Relaxed structures: FeSbO4

In FeSbO4, every Sb atom was replaced by Ru, Rh or Pt. Each began in the structure of FeSbO4, and the atoms and the lattice relaxed within its symmetry.

FeSbO4 (I41md), spin-polarized, relaxed in GAM (VASP):
{"group": "I4_1md", "cell": {"a": 6.623, "c": 6.244}, "sites": [["Fe", "4a", 0, 0, 0.7541], ["O", "8b", 0, 0.1926, 0.4814], ["O", "8b", 0, 0.1953, 0.997], ["Sb", "4a", 0, 0, 0.2347]]}

FeRhO4 (I41md), spin-polarized, relaxed in PBEsol (our DFT code):
{"group": "I4_1md", "cell": {"a": 6.189, "c": 5.911}, "sites": [["Fe", "4a", 0, 0, 0.7406], ["O", "8b", 0, 0.1908, 0.5015], ["O", "8b", 0, 0.1956, 0.9801], ["Rh", "4a", 0, 0, 0.2418]]}

FeRhO4 (I41md), spin-polarized, relaxed in HSE06 (our DFT code):
{"group": "I4_1md", "cell": {"a": 6.165, "c": 5.952}, "sites": [["Fe", "4a", 0, 0, 0.7409], ["O", "8b", 0, 0.1933, 0.5004], ["O", "8b", 0, 0.1978, 0.9805], ["Rh", "4a", 0, 0, 0.2427]]}

FePtO4 (started in Imm2), spin-polarized, relaxed in GAM (VASP):
{"group": "I4_1md", "cell": {"a": 6.486, "c": 6.305}, "sites": [["Fe", "4a", 0, 0, 0.751], ["O", "8b", 0, 0.1949, 0.4885], ["O", "8b", 0, 0.1953, 0.992], ["Pt", "4a", 0, 0, 0.2335]]}

FePtO4 (started in Imm2), spin-polarized, relaxed in r2SCAN (our DFT code):
{"group": "I4_1md", "cell": {"a": 6.249, "c": 6.025}, "sites": [["Fe", "4a", 0, 0, 0.7409], ["O", "8b", 0, 0.1879, 0.5028], ["O", "8b", 0, 0.1957, 0.9791], ["Pt", "4a", 0, 0, 0.2406]]}

FePtO4 (started in Imm2), spin-polarized, relaxed in HSE06 (our DFT code):
{"group": "I4_1md", "cell": {"a": 6.225, "c": 5.994}, "sites": [["Fe", "4a", 0, 0, 0.7402], ["O", "8b", 0, 0.1877, 0.5025], ["O", "8b", 0, 0.196, 0.9794], ["Pt", "4a", 0, 0, 0.2413]]}

FeRuO4 (I41md), held on the lattice of FeSbO4, spin-polarized, relaxed in PBEsol (our DFT code) (doubtful):
{"group": "I4_1md", "cell": {"a": 6.534, "c": 6.187}, "sites": [["Fe", "4a", 0, 0, 0.7586], ["O", "8b", 0, 0.1997, 0.4757], ["O", "8b", 0, 0.2079, 0.9994], ["Ru", "4a", 0, 0, 0.2364]]}

FeRuO4 (I41md), held on the lattice of FeSbO4, spin-polarized, relaxed in r2SCAN (our DFT code) (doubtful):
{"group": "I4_1md", "cell": {"a": 6.547, "c": 6.182}, "sites": [["Fe", "4a", 0, 0, 0.7504], ["O", "8b", 0, 0.1963, 0.4792], ["O", "8b", 0, 0.1979, 0.0009], ["Ru", "4a", 0, 0, 0.2347]]}
